Relaxed structures: Fm-3m AgCl(100) on Pa-3 RuS2(100)

2 cells of AgCl(100) on 1 of RuS2(100), with [010] along [010]; the film is strained by +2.1% and +2.1% in the plane and −1.8% along its normal. The learned potential PET-MAD placed the film on the substrate, for up to three pairs of terminations. DFT then relaxed up to 6 Å on each side of the interface, with the rest of the substrate held and the rest of the film rigid, and the same atoms of each slab alone.

The interface (16 Ag, 16 Cl, 16 Ru and 32 S atoms), relaxed in r2SCAN+rVV10:
80
Lattice="5.6178 0 0 0 5.6178 0 0 0 56" pbc="T T F"
S 4.988 0.564 7.059
S 3.441 3.375 7.063
Ru 5.586 2.696 7.76
Ru 2.845 5.503 7.762
S 2.179 2.099 8.265
S 0.631 4.908 8.267
S 4.995 2.156 9.83
S 3.435 4.965 9.834
Ru 2.824 2.804 10.474
Ru 5.607 5.613 10.473
S 2.17 0.631 11.114
S 0.641 3.44 11.113
S 4.989 0.629 12.657
S 3.438 3.438 12.657
Ru 2.809 0 13.286
Ru 0 2.809 13.286
S 2.18 2.18 13.914
S 0.629 4.989 13.914
S 4.989 2.18 15.466
S 3.438 4.989 15.466
Ru 0 0 16.095
Ru 2.809 2.809 16.095
S 2.18 0.629 16.723
S 0.629 3.438 16.723
S 4.989 0.629 18.275
S 3.438 3.438 18.275
Ru 2.809 0 18.903
Ru 0 2.809 18.903
S 2.18 2.18 19.532
S 0.629 4.989 19.532
S 4.989 2.18 21.084
S 3.438 4.989 21.084
Ru 0 0 21.712
Ru 2.809 2.809 21.712
S 2.18 0.629 22.341
S 0.629 3.438 22.341
S 4.982 0.633 23.883
S 3.443 3.442 23.884
Ru 5.616 2.807 24.517
Ru 2.808 5.617 24.52
S 2.185 2.18 25.159
S 0.62 4.99 25.157
S 4.981 2.137 26.711
S 3.44 4.945 26.717
Ru 2.784 2.748 27.267
Ru 0.02 5.553 27.27
S 2.157 0.614 27.867
S 0.639 3.418 27.863
Cl 5.212 0.249 29.779
Cl 3.166 3.135 29.834
Ag 0.276 2.737 30.241
Ag 2.496 0.141 30.314
Ag 0.412 0.826 32.437
Ag 3.245 3.7 32.501
Cl 0.434 3.696 32.645
Cl 3.212 0.897 32.686
Cl 0.4 0.868 35.291
Ag 3.209 0.868 35.291
Ag 0.4 3.676 35.291
Cl 3.209 3.676 35.291
Ag 0.4 0.868 37.992
Cl 3.209 0.868 37.992
Cl 0.4 3.676 37.992
Ag 3.209 3.676 37.992
Cl 0.4 0.868 40.692
Ag 3.209 0.868 40.692
Ag 0.4 3.676 40.692
Cl 3.209 3.676 40.692
Ag 0.4 0.868 43.392
Cl 3.209 0.868 43.392
Cl 0.4 3.676 43.392
Ag 3.209 3.676 43.392
Cl 0.426 0.888 46.058
Cl 3.235 3.697 46.058
Ag 3.235 0.887 46.177
Ag 0.426 3.696 46.177
Ag 0.417 0.882 48.721
Ag 3.226 3.691 48.721
Cl 3.225 0.888 48.912
Cl 0.416 3.696 48.912

The strained slab of Fm-3m AgCl(100) alone (16 Ag and 16 Cl atoms), relaxed in r2SCAN+rVV10:
32
Lattice="5.6178 0 0 0 5.6178 0 0 0 33.6" pbc="T T F"
Cl 5.511 0.385 7.269
Cl 2.706 3.194 7.274
Ag 2.558 0.245 7.62
Ag 5.38 3.055 7.608
Ag 0.397 0.884 9.923
Ag 3.202 3.693 9.925
Cl 3.204 0.882 10.103
Cl 0.39 3.69 10.101
Cl 0.386 0.873 12.745
Ag 3.195 0.873 12.745
Ag 0.386 3.682 12.745
Cl 3.195 3.682 12.745
Ag 0.386 0.873 15.445
Cl 3.195 0.873 15.445
Cl 0.386 3.682 15.445
Ag 3.195 3.682 15.445
Cl 0.386 0.873 18.145
Ag 3.195 0.873 18.145
Ag 0.386 3.682 18.145
Cl 3.195 3.682 18.145
Ag 0.386 0.873 20.846
Cl 3.195 0.873 20.846
Cl 0.386 3.682 20.846
Ag 3.195 3.682 20.846
Cl 0.412 0.894 23.512
Cl 3.221 3.703 23.512
Ag 3.221 0.893 23.631
Ag 0.412 3.702 23.631
Ag 0.403 0.888 26.174
Ag 3.212 3.697 26.174
Cl 3.211 0.893 26.365
Cl 0.402 3.702 26.365
